Relaxed structures from a DFT study of the reaction Ge-O + H2O → Ge-OH + H-O of one molecule with one Ge-O bond in amorphous GeO2

They can include metastable forms, forms that only their symmetry keeps from distorting, and reference structures, such as a clean host or a free molecule. Many lattices were held, and may come from another functional. Learned potentials proposed many of the starting structures, and made any amorphous part.

A cell of the film after the gas was taken out (36 Ge and 72 O atoms), relaxed in r2SCAN+rVV10:
108
Lattice="11.4426 -0.0676 -0.373 -0.0677 12.4195 0.459 -0.3731 0.459 12.6983" pbc="T T T"
O 6.02 0.058 -0.036
O 10.057 7.98 0.691
Ge 9.854 11.546 0.71
O 1.035 2.79 0.842
O 3.065 10.303 0.822
Ge 11.067 1.751 0.867
O 9.631 2.764 1.011
Ge 7.46 5.892 1.348
O 6.114 7.018 1.292
Ge 7.011 0.108 1.405
O 7.165 4.212 1.617
O 11.053 10.706 1.688
O 8.678 12.263 1.79
O 0.957 6.071 1.961
Ge 8.242 2.908 2.087
O 1.599 8.73 2.15
O 7.004 1.664 2.197
Ge 9.457 7.968 2.34
O 8.645 9.492 2.544
Ge 2.736 10.009 2.533
O 8.53 6.501 2.599
O 0.009 0.97 2.762
O 6.315 11.221 2.845
Ge 0.96 7.416 3.092
O 4.119 9.333 3.326
O 10.837 7.77 3.388
O 2.026 11.34 3.42
Ge 0.286 11.671 3.428
O 8.991 3.208 3.643
Ge 7.449 10.148 3.646
O 6.633 8.766 4.287
O 1.977 7.432 4.524
O 11.114 10.897 4.536
O 6.944 4.902 4.63
Ge 4.939 8.504 4.608
O 4.834 6.752 4.718
O 8.212 11.087 4.9
Ge 8.217 3.788 5.092
O 0.804 5.293 5.674
Ge 6.06 5.962 5.697
Ge 9.775 11.097 5.662
O 7.439 2.405 5.84
O -0.106 2.711 5.841
O 9.866 0.249 5.964
O 9.413 4.607 6.101
Ge 1.321 6.911 6.076
O 1.302 0.372 6.214
Ge 11.134 4.219 6.203
O 4.622 9.171 6.199
O 7.184 7.098 6.422
O -0.14 7.712 6.576
Ge -0.155 1.221 6.756
O 9.816 9.905 6.938
O 5.272 5.079 6.996
O 2.139 10.026 7.1
O 2.631 7.224 7.205
Ge 6.627 2.091 7.343
O 4.864 2.204 7.312
Ge 3.382 8.807 7.373
Ge 10.55 8.443 7.543
O 7.031 0.422 7.666
Ge 1.974 11.638 7.76
O 11.137 1.594 8.089
Ge 7.597 7.363 8.104
O 0.273 4.39 8.241
O 9.334 7.363 8.189
O 3.488 12.24 8.375
Ge 3.814 1.463 8.505
O 2.393 2.468 8.543
O 7.038 3.353 8.52
Ge 5.952 4.751 8.586
O 6.888 8.886 8.594
O 4.039 8.837 8.989
O 0.773 11.541 9.034
Ge 0.779 2.912 9.063
O 6.922 6.11 9.149
O 0.217 8.752 9.256
O 8.635 11.112 9.529
O 4.553 4.496 9.616
Ge 5.587 9.257 9.702
Ge 7.147 12.02 9.652
O 5.786 10.968 10.039
O 4.462 1.274 10.121
Ge 0.701 10.191 10.139
O 7.293 0.869 10.419
O 8.89 8.546 10.744
O 0.575 3.143 10.77
O 2.27 10.061 10.907
Ge 9.287 10.249 10.903
O 10.992 10.603 11.001
Ge 5.832 1.461 11.194
O 5.697 8.427 11.238
Ge 4.596 4.221 11.36
O 5.971 3.154 11.657
O 10.443 6.225 11.824
O 3.182 3.337 11.93
Ge 1.496 3.811 12.103
Ge 9.172 7.403 12.051
O 1.651 5.558 12.162
O 4.848 5.728 12.164
O 10.399 0.999 12.303
O 0.767 8.368 12.322
O 8.58 10.981 12.33
O 7.737 6.49 12.402
Ge 4.896 7.449 12.443
Ge 2.227 9.362 12.527
O 3.321 8.036 12.847
Ge 0.564 6.719 12.889

A cell of the film with the gas or its products, at a minimum along the reaction's path (36 Ge, 2 H and 73 O atoms), relaxed in r2SCAN+rVV10:
111
Lattice="11.8712 0.3366 -0.1429 0.3368 11.5012 -0.1644 -0.1429 -0.1642 11.8324" pbc="T T T"
O 8.322 4.349 -0.111
Ge 5.877 9.459 -0.132
O 2.352 9.714 -0.103
O 5.718 3.403 0.117
O 10.61 2.692 0.2
Ge 3.162 8.208 0.226
O 3.27 2.222 0.65
O 7.422 9.219 0.611
Ge 8.982 5.797 0.69
O 4.785 8.482 0.813
O 7.875 1.767 1.037
Ge 11.953 11.225 0.978
O 0.974 0.604 1.411
Ge 6.517 2.771 1.506
Ge 11.242 3.714 1.495
O 2.493 7.269 1.528
O 1.112 3.507 1.552
O 10.37 5.227 1.644
O 7.721 6.542 1.651
O 10.421 11.672 1.665
Ge 1.973 1.968 1.793
O 4.903 5.655 1.973
O 9.576 8.701 2.137
O 0.383 9.474 2.139
Ge 8.56 0.783 2.321
Ge 7.959 9.342 2.282
O 5.438 1.782 2.456
O 7.184 3.987 2.583
Ge 6.555 5.601 2.623
O 7.792 11.046 2.609
Ge 3.64 6.652 2.705
O 11.212 2.795 2.99
Ge 11.026 9.091 3.037
O 2.731 1.625 3.341
O 11.611 7.485 3.474
O 4.427 7.959 3.576
O 2.395 5.883 3.707
O 7.161 8.826 3.739
O 8.689 1.661 3.839
Ge 4.354 2.135 3.776
O 4.263 3.859 4.181
Ge 10.087 2.598 4.275
O 6.582 6.188 4.266
Ge 1.279 7.025 4.438
O 10.55 10.071 4.438
Ge 5.941 7.831 4.456
O 9.435 4.194 4.729
O 1.866 8.686 4.654
O 5 1.356 5.223
H 10.667 5.161 5.328
O 10.993 1.887 5.596
O 6.811 3.583 5.618
Ge 3.664 4.406 5.75
O 4.017 6.117 5.813
O 1.951 4.134 5.933
Ge 8.35 4.16 6.147
O 1.005 6.729 6.138
O 5.662 8.281 6.122
O 11.025 5.396 6.225
Ge 10.461 9.889 6.192
Ge 5.734 2.431 6.419
Ge 1.816 9.128 6.359
O 2.436 10.771 6.418
O 9.384 8.521 6.553
H 10.816 4.644 6.829
O 8.28 5.775 6.809
O 12.056 9.643 6.871
O 9.823 11.411 6.871
O 4.464 3.487 7.031
Ge 1.04 5.167 7.031
Ge 4.4 7.363 6.974
Ge 10.162 1.545 7.123
O 9.045 2.945 7.252
O 3.012 8.332 7.42
O 6.613 1.451 7.559
Ge 9.058 7.152 7.608
O 2.141 1.657 7.851
Ge 2.834 11.457 7.968
O 0.268 3.896 8.057
O 2.053 5.845 8.336
O 5.149 6.556 8.321
O 11.259 1.649 8.481
O 10.528 6.779 8.508
O 4.442 10.904 8.46
Ge 0.797 2.38 8.726
O 7.899 7.529 8.863
Ge 7.019 1.922 9.211
O 6.398 3.575 9.306
O 1.779 11.074 9.345
Ge 6.309 7.164 9.473
O 0.803 8.34 9.484
Ge 1.579 6.765 9.729
O 8.679 1.955 9.808
O 10.251 4.316 9.846
O 4.006 1.703 9.918
O 5.803 8.735 10.043
Ge 4.767 0.142 10.087
O 6.478 0.507 10.085
Ge 10.624 6.015 10.093
O 1.305 2.672 10.389
Ge 1.119 9.824 10.356
O 3.7 4.331 10.496
Ge 5.471 4.35 10.593
O 3.072 7.086 10.591
O 0.421 5.876 10.734
Ge 9.352 3.182 10.839
O 6.182 5.955 10.762
Ge 2.99 2.751 10.882
O 11.573 10.723 11.094
O 9.504 6.693 11.287
O 4.95 10.854 11.485

A cell of the film with the gas or its products, at a minimum along the reaction's path (36 Ge, 2 H and 73 O atoms), relaxed in r2SCAN+rVV10:
111
Lattice="11.8712 0.3366 -0.1429 0.3368 11.5012 -0.1644 -0.1429 -0.1642 11.8324" pbc="T T T"
O 8.295 4.388 -0.097
Ge 5.828 9.534 -0.149
O 2.353 9.724 -0.1
O 5.66 3.505 0.15
O 10.605 2.723 0.257
Ge 3.149 8.222 0.282
O 3.209 2.255 0.543
O 7.373 9.367 0.612
Ge 8.953 5.797 0.772
O 4.78 8.534 0.823
Ge 11.941 11.271 1.001
O 7.9 1.922 1.058
O 1.018 0.598 1.423
Ge 6.519 2.897 1.513
O 1.079 3.526 1.558
Ge 11.219 3.703 1.598
O 2.431 7.363 1.609
O 10.384 11.737 1.621
O 7.68 6.614 1.659
Ge 1.977 2.005 1.755
O 10.244 5.145 1.804
O 4.816 5.837 2.074
O 9.516 8.891 2.148
O 0.358 9.566 2.225
Ge 8.56 0.897 2.323
Ge 7.897 9.504 2.284
O 5.424 1.867 2.402
O 7.107 4.117 2.628
O 7.733 11.211 2.598
Ge 6.48 5.739 2.662
Ge 3.527 6.79 2.855
O 11.261 2.635 3.008
Ge 10.977 9.168 3.084
O 2.754 1.762 3.32
O 11.387 7.506 3.424
O 4.314 8.131 3.678
O 7.056 9.008 3.728
Ge 4.395 2.227 3.756
O 2.359 5.886 3.802
O 8.701 1.753 3.858
O 0.176 4.767 4.101
O 4.34 3.947 4.188
O 6.54 6.363 4.294
Ge 10.196 2.484 4.359
H 11.168 4.953 4.39
H 0.832 4.143 4.478
Ge 0.905 6.648 4.496
Ge 5.872 7.996 4.477
O 10.522 10.115 4.517
O 1.604 8.318 4.793
O 9.792 4.118 4.943
O 5.087 1.46 5.188
O 7.03 3.63 5.629
O 11.006 1.636 5.659
Ge 3.792 4.48 5.774
O 4.02 6.201 5.834
O 2.09 4.135 6.024
Ge 8.586 4.129 6.242
O 0.381 6.344 6.2
O 5.611 8.426 6.161
Ge 10.426 9.859 6.258
O 2.394 10.678 6.347
Ge 5.886 2.506 6.375
Ge 1.726 9.051 6.36
O 9.344 8.504 6.609
O 8.487 5.759 6.816
O 4.642 3.581 7.022
Ge 4.391 7.45 6.997
O 12.008 9.586 6.959
O 9.765 11.329 7.009
Ge 10.142 1.439 7.199
Ge 1.085 5.057 7.151
O 9.031 2.816 7.345
O 2.896 8.249 7.452
O 6.624 1.465 7.562
O 2.046 1.607 7.748
Ge 9.118 7.144 7.685
O 0.061 3.781 7.772
Ge 2.774 11.415 7.892
O 5.157 6.626 8.322
O 2.042 5.777 8.424
O 4.402 10.915 8.379
O 11.24 1.586 8.552
Ge 0.721 2.37 8.628
O 10.585 6.759 8.578
O 7.94 7.452 8.938
Ge 7.028 1.933 9.216
O 6.44 3.596 9.332
O 1.768 11.018 9.301
Ge 6.312 7.201 9.498
O 0.773 8.295 9.56
O 3.937 1.728 9.817
Ge 1.57 6.737 9.811
O 8.656 1.931 9.9
O 10.237 4.295 9.873
Ge 4.704 0.173 10.011
O 5.82 8.785 10.035
O 6.415 0.536 10.075
O 1.287 2.835 10.225
Ge 10.629 5.982 10.163
O 3.712 4.363 10.415
Ge 1.11 9.813 10.371
Ge 5.476 4.386 10.581
O 3.062 7.064 10.664
Ge 2.958 2.805 10.783
O 0.435 5.806 10.795
O 6.155 5.996 10.778
Ge 9.332 3.184 10.899
O 11.58 10.744 11.116
O 9.57 6.671 11.4
O 4.841 10.888 11.407

A cell of the film after the reaction (36 Ge, 2 H and 73 O atoms), relaxed in r2SCAN+rVV10:
111
Lattice="11.8712 0.3366 -0.1429 0.3368 11.5012 -0.1644 -0.1429 -0.1642 11.8324" pbc="T T T"
O 8.345 4.41 -0.095
O 2.356 9.67 -0.125
O 5.743 3.429 0.102
Ge 3.183 8.154 0.128
O 10.649 2.785 0.182
O 3.252 2.21 0.556
O 7.409 9.305 0.607
O 4.824 8.395 0.665
Ge 8.966 5.827 0.784
Ge 11.95 11.247 0.943
O 7.865 1.802 1.051
O 0.979 0.617 1.368
O 2.526 7.207 1.431
Ge 6.514 2.814 1.516
O 1.135 3.534 1.512
Ge 11.268 3.758 1.524
O 10.42 11.73 1.6
Ge 1.981 1.981 1.735
O 10.369 5.251 1.708
O 7.693 6.575 1.714
O 4.916 5.586 1.989
O 9.529 8.717 2.121
O 0.348 9.483 2.09
Ge 8.579 0.831 2.326
Ge 7.925 9.398 2.28
O 5.401 1.865 2.463
O 7.219 4.011 2.601
Ge 3.642 6.614 2.646
Ge 6.549 5.607 2.682
O 7.823 11.096 2.653
O 11.288 2.817 3.009
Ge 10.994 9.101 2.994
O 2.715 1.623 3.287
O 11.611 7.5 3.405
O 4.417 7.95 3.482
O 2.378 5.886 3.65
O 7.106 8.874 3.721
O 8.751 1.723 3.827
Ge 4.305 2.173 3.787
O 4.125 3.877 4.227
Ge 10.193 2.566 4.315
O 6.551 6.224 4.31
Ge 1.298 7.092 4.327
Ge 5.891 7.87 4.431
O 10.53 10.05 4.412
O 1.889 8.742 4.576
O 9.584 4.128 4.901
O 4.951 1.391 5.227
O 11.033 1.714 5.597
H 10.583 5.244 5.625
O 6.83 3.554 5.655
Ge 3.498 4.432 5.788
O 3.965 6.117 5.824
O 1.766 4.204 5.998
O 1.173 6.869 6.07
O 5.578 8.333 6.084
Ge 8.403 4.018 6.227
Ge 10.443 9.776 6.157
O 10.903 5.885 6.307
Ge 1.796 8.976 6.341
Ge 5.664 2.474 6.433
O 2.444 10.629 6.39
O 9.38 8.399 6.484
O 12.041 9.608 6.837
Ge 0.749 5.319 6.938
O 9.776 11.27 6.867
O 4.363 3.509 7.027
O 8.29 5.589 6.966
Ge 4.404 7.351 6.981
Ge 10.161 1.373 7.102
O 8.997 2.712 7.28
Ge 9.225 6.987 7.53
O 2.998 8.268 7.486
O 6.492 1.466 7.594
O 2.149 1.558 7.712
O 0.051 3.651 7.895
Ge 2.896 11.358 7.886
O 5.232 6.541 8.277
H 11.168 4.203 8.365
O 1.667 5.729 8.389
O 4.528 10.889 8.368
O 11.262 1.474 8.476
Ge 0.817 2.179 8.642
O 10.622 6.876 8.623
O 8.05 7.406 8.813
Ge 7.037 1.956 9.202
O 6.434 3.614 9.294
O 1.895 11.095 9.344
Ge 6.441 7.135 9.396
O 0.771 8.407 9.441
Ge 1.45 6.803 9.731
O 4.002 1.685 9.826
O 8.688 2.01 9.847
O 10.245 4.442 9.83
O 5.966 8.729 9.949
Ge 4.803 0.141 10.01
O 6.503 0.553 10.106
O 1.332 2.718 10.232
Ge 10.578 6.16 10.22
Ge 1.153 9.861 10.333
O 3.731 4.333 10.451
O 3.019 7.066 10.467
Ge 5.502 4.383 10.582
O 6.205 5.987 10.74
Ge 3.012 2.75 10.792
Ge 9.365 3.257 10.841
O 0.361 6.023 10.905
O 11.605 10.783 11.048
O 9.441 6.775 11.402
O 4.921 10.797 11.37
Ge 5.76 9.267 11.599

A cell of the film after the gas was taken out (36 Ge and 72 O atoms), relaxed in r2SCAN+rVV10:
108
Lattice="11.8712 0.3366 -0.1429 0.3368 11.5012 -0.1644 -0.1429 -0.1642 11.8324" pbc="T T T"
O 8.332 4.337 -0.105
Ge 5.825 9.548 -0.15
O 2.366 9.635 -0.074
O 5.713 3.436 0.105
Ge 3.196 8.119 0.187
O 10.591 2.674 0.357
O 3.249 2.211 0.525
Ge 8.973 5.785 0.709
O 7.351 9.666 0.658
O 4.818 8.449 0.766
Ge 12.01 11.262 1.015
O 7.895 1.804 1.055
O 1.139 3.547 1.41
O 2.447 7.151 1.423
O 1.078 0.579 1.541
Ge 6.556 2.848 1.49
O 7.659 6.595 1.546
Ge 11.289 3.765 1.568
O 10.319 5.216 1.725
O 10.484 11.736 1.696
Ge 2.015 2.03 1.752
O 4.812 5.679 1.985
O 0.344 9.467 2.144
O 9.422 8.796 2.219
Ge 7.878 9.612 2.332
Ge 8.687 0.965 2.386
O 5.458 1.862 2.427
O 7.156 4.1 2.568
Ge 6.488 5.705 2.571
Ge 3.467 6.575 2.726
O 8.004 11.251 2.905
Ge 10.954 9.109 3.021
O 11.5 2.943 3.114
O 2.787 1.82 3.318
O 11.48 7.463 3.338
O 6.743 9.117 3.544
O 4.17 7.945 3.568
O 8.883 2.038 3.748
O 2.217 5.763 3.692
Ge 4.424 2.264 3.768
O 4.395 3.984 4.214
O 6.534 6.395 4.18
Ge 5.74 7.968 4.346
Ge 10.361 2.711 4.392
Ge 0.987 6.756 4.476
O 10.613 10.04 4.492
O 1.707 8.327 4.861
O 9.879 4.259 5.077
O 5.071 1.479 5.212
O 11.053 1.672 5.627
O 7.093 3.559 5.596
Ge 3.82 4.449 5.817
O 3.869 6.194 5.845
O 0.271 6.045 5.922
O 5.506 8.423 6.025
O 2.158 3.982 6.056
Ge 10.432 9.795 6.225
Ge 8.607 4.11 6.277
Ge 5.933 2.49 6.386
Ge 1.735 9.073 6.434
O 2.312 10.72 6.38
O 9.338 8.443 6.549
O 9.819 11.298 6.937
Ge 1.068 4.942 7.026
O 8.342 5.693 6.951
Ge 4.368 7.446 6.962
O 11.984 9.419 6.957
Ge 10.183 1.42 7.147
O 4.749 3.623 7.055
O 9.047 2.768 7.364
O 2.936 8.312 7.505
O 6.649 1.415 7.561
Ge 9.088 7.111 7.666
O 2.085 1.622 7.769
O 0.052 3.744 7.788
Ge 2.809 11.436 7.905
O 1.949 5.869 8.235
O 5.211 6.642 8.247
O 4.45 10.926 8.32
O 11.28 1.514 8.514
O 10.573 6.682 8.512
Ge 0.728 2.34 8.635
O 7.948 7.547 8.915
Ge 7.087 1.879 9.21
O 6.505 3.545 9.314
O 1.851 11.003 9.336
Ge 6.332 7.197 9.467
O 0.74 8.315 9.564
Ge 1.555 6.75 9.694
O 3.971 1.714 9.793
O 8.703 1.863 9.929
O 10.33 4.204 9.922
Ge 4.732 0.155 9.978
O 6.445 0.494 10.073
Ge 10.662 5.92 10.104
O 5.856 8.768 10.051
O 1.304 2.795 10.232
O 3.745 4.331 10.393
Ge 1.155 9.804 10.39
Ge 5.514 4.331 10.541
O 3.084 7.072 10.497
O 0.473 5.782 10.701
O 6.181 5.953 10.711
Ge 2.983 2.774 10.771
Ge 9.375 3.117 10.928
O 11.65 10.809 11.119
O 9.567 6.634 11.299
O 4.784 10.858 11.353
